Relaxed structures from a DFT study of gaseous WO(NH2)2; name: diamidooxotungsten

They can include metastable forms and fragments. An ion may have rearranged or come apart. Learned potentials proposed many of the starting structures.

The neutral form of WO(NH2)2 (4 H, 2 N, 1 O and 1 W atoms, singlet), relaxed in ωB97X-D3(BJ):
8
pbc="F F F"
W -0.227 -0.165 -0.411
O -0.991 -0.724 -1.797
N 1.404 -1.097 0.035
H 2.019 -0.929 0.818
H 1.757 -1.859 -0.529
N -1.127 1.299 0.467
H -0.846 1.784 1.307
H -1.988 1.69 0.11

The cation of WO(NH2)2 (4 H, 2 N, 1 O and 1 W atoms, charge +1, doublet), relaxed in ωB97X-D3(BJ):
8
pbc="F F F"
W -0.249 -0.181 -0.426
O -1.02 -0.734 -1.791
N 1.369 -1.07 0.018
H 1.98 -0.862 0.803
H 1.754 -1.84 -0.525
N -1.097 1.265 0.466
H -0.77 1.735 1.306
H -1.967 1.687 0.15

The anion of WO(NH2)2 (4 H, 2 N, 1 O and 1 W atoms, charge -1, doublet), relaxed in ωB97X-D3(BJ):
8
pbc="F F F"
W -0.318 -0.221 -0.461
O -1.228 -0.849 -1.779
N 1.35 -1.173 0.14
H 1.339 -1.992 0.733
H 2.243 -1.079 -0.325
N -0.936 1.458 0.458
H -0.777 2.384 0.084
H -1.673 1.472 1.15
